Relaxed structures from a DFT study of interstitial B in BN (F-43m)

They can include metastable forms, forms that only their symmetry keeps from distorting, and reference structures, such as a clean host or a free molecule. Many lattices were held, and may come from another functional. Learned potentials proposed many of the starting structures, and made any amorphous part.

A supercell with the defect (109 B and 108 N atoms, charge +2, net moment 1 μB), relaxed in HSE06:
217
Lattice="0 10.8294 0 -10.8294 0 0 0 0 10.8294" pbc="T T T"
B -9.02 1.79 0.015
B -5.386 1.776 0.029
B -1.807 1.8 0.005
B -3.596 3.603 0.016
B -0.029 3.615 0.018
B -5.4 5.41 0.015
B -1.812 5.419 0.006
B -9.064 5.454 0.027
B -7.225 7.249 0.018
B -3.607 7.222 0.002
B -0.011 7.231 0.007
B -9.029 9.032 0.006
B -5.409 9.026 0.005
B -1.805 9.025 0.003
B -7.213 10.816 0.016
B -3.601 10.821 0.006
B -0.003 10.826 0.002
B -7.177 3.568 0.074
N -9.926 0.902 0.903
N -6.31 0.892 0.913
N -2.704 0.899 0.906
N -8.118 2.697 0.913
N -4.502 2.701 0.913
N -0.906 2.708 0.907
N -9.926 4.514 0.896
N -6.306 4.508 0.913
N -2.706 4.512 0.907
N -8.124 6.316 0.896
N -4.512 6.316 0.902
N -0.904 6.319 0.903
N -9.929 8.124 0.903
N -6.317 8.126 0.907
N -2.707 8.121 0.903
N -8.122 9.925 0.907
N -4.509 9.923 0.906
N -0.901 9.927 0.903
B -7.213 1.789 1.819
B -3.601 1.798 1.814
B -0.003 1.803 1.808
B -9.025 3.608 1.812
B -5.399 3.603 1.819
B -1.807 3.61 1.812
B -7.218 5.416 1.812
B -3.606 5.416 1.809
B -0.008 5.421 1.81
B -9.031 7.228 1.81
B -5.412 7.222 1.808
B -1.807 7.223 1.808
B -7.219 9.027 1.812
B -3.607 9.023 1.808
B -0.003 9.026 1.808
B -9.026 10.825 1.809
B -5.408 10.821 1.814
B -1.803 10.826 1.808
N -8.122 0.898 2.709
N -4.509 0.899 2.711
N -0.901 0.902 2.708
N -9.928 2.708 2.704
N -6.314 2.704 2.709
N -2.704 2.706 2.71
N -8.122 4.512 2.704
N -4.507 4.512 2.709
N -0.903 4.513 2.706
N -9.928 6.319 2.705
N -6.318 6.318 2.704
N -2.707 6.318 2.708
N -8.123 8.123 2.706
N -4.511 8.121 2.708
N -0.903 8.122 2.708
N -9.928 9.926 2.708
N -6.316 9.924 2.71
N -2.706 9.926 2.709
B -9.029 1.799 3.602
B -5.409 1.8 3.608
B -1.805 1.802 3.61
B -7.218 3.608 3.601
B -3.603 3.61 3.608
B -0.007 3.609 3.604
B -9.028 5.418 3.603
B -5.408 5.419 3.602
B -1.805 5.418 3.609
B -7.219 7.226 3.604
B -3.607 7.223 3.608
B -0.003 7.223 3.61
B -9.027 9.025 3.609
B -5.412 9.025 3.61
B -1.805 9.025 3.61
B -7.22 10.823 3.608
B -3.607 10.826 3.611
B -0.003 10.826 3.608
N -9.929 0.902 4.51
N -6.317 0.898 4.508
N -2.707 0.902 4.513
N -8.125 2.704 4.503
N -4.507 2.708 4.508
N -0.904 2.708 4.511
N -9.933 4.513 4.504
N -6.314 4.515 4.503
N -2.708 4.513 4.512
N -8.123 6.323 4.504
N -4.512 6.319 4.51
N -0.902 6.318 4.513
N -9.927 8.122 4.513
N -6.317 8.124 4.511
N -2.707 8.122 4.512
N -8.123 9.928 4.512
N -4.511 9.927 4.513
N -0.903 9.926 4.512
B -7.225 1.787 5.386
B -3.607 1.803 5.412
B -0.011 1.798 5.404
B -9.043 3.604 5.378
B -5.396 3.615 5.386
B -1.811 3.609 5.408
B -7.214 5.433 5.378
B -3.604 5.422 5.407
B -0.006 5.416 5.409
B -9.026 7.225 5.409
B -5.408 7.231 5.404
B -1.805 7.223 5.412
B -7.219 9.03 5.408
B -3.607 9.026 5.412
B -0.003 9.024 5.412
B -9.031 10.824 5.407
B -5.412 10.826 5.412
B -1.807 10.826 5.412
N -8.123 0.909 6.318
N -4.512 0.902 6.318
N -0.904 0.902 6.315
N -9.931 2.712 6.313
N -6.304 2.695 6.287
N -2.71 2.708 6.316
N -8.128 4.518 6.273
N -4.518 4.514 6.318
N -0.911 4.513 6.311
N -9.924 6.315 6.32
N -6.322 6.321 6.313
N -2.709 6.319 6.316
N -8.123 8.13 6.311
N -4.512 8.124 6.315
N -0.902 8.122 6.316
N -9.928 9.929 6.316
N -6.318 9.93 6.316
N -2.707 9.926 6.316
B -7.209 3.6 7.016
B -9.064 1.778 7.181
B -5.4 1.79 7.224
B -1.812 1.799 7.215
B -3.603 3.608 7.219
B -0.037 3.604 7.201
B -9.03 5.42 7.215
B -1.811 5.418 7.216
B -5.388 5.454 7.18
B -3.604 7.228 7.213
B -0.006 7.225 7.218
B -7.214 7.256 7.201
B -9.028 9.031 7.216
B -5.408 9.032 7.215
B -1.805 9.025 7.217
B -7.218 10.822 7.219
B -3.606 10.825 7.219
B -0.008 10.824 7.213
N -9.926 0.909 8.121
N -6.306 0.892 8.126
N -2.706 0.898 8.122
N -4.501 2.697 8.126
N -0.912 2.704 8.119
N -9.971 4.518 8.116
N -2.71 4.512 8.122
N -4.518 6.316 8.121
N -0.911 6.323 8.122
N -8.128 6.361 8.116
N -9.933 8.13 8.122
N -6.314 8.132 8.119
N -2.708 8.123 8.121
N -8.122 9.93 8.122
N -4.507 9.925 8.122
N -0.903 9.928 8.121
N -8.088 2.678 8.156
N -6.288 4.478 8.156
B -7.597 3.987 8.648
B -3.596 1.789 9.031
B -0.029 1.787 9.019
B -9.229 3.6 9.034
B -1.814 3.608 9.026
B -3.602 5.416 9.026
B -0.037 5.433 9.03
B -7.21 5.619 9.034
B -5.397 7.249 9.019
B -1.811 7.226 9.025
B -9.043 7.256 9.03
B -7.218 9.033 9.026
B -3.603 9.027 9.025
B -0.007 9.03 9.025
B -9.025 10.822 9.026
B -5.399 10.815 9.031
B -1.807 10.823 9.025
B -7.177 1.731 9.067
B -5.341 3.568 9.067
N -8.118 0.892 9.938
N -4.502 0.892 9.934
N -0.906 0.898 9.927
N -9.957 2.695 9.94
N -2.705 2.704 9.931
N -4.501 4.508 9.938
N -0.912 4.515 9.93
N -9.931 6.321 9.922
N -6.304 6.347 9.94
N -2.71 6.318 9.926
N -8.125 8.132 9.93
N -4.508 8.126 9.927
N -0.904 8.124 9.927
N -9.928 9.93 9.926
N -6.314 9.925 9.93
N -2.704 9.924 9.928
N -6.29 2.68 9.954
N -8.088 4.478 9.957
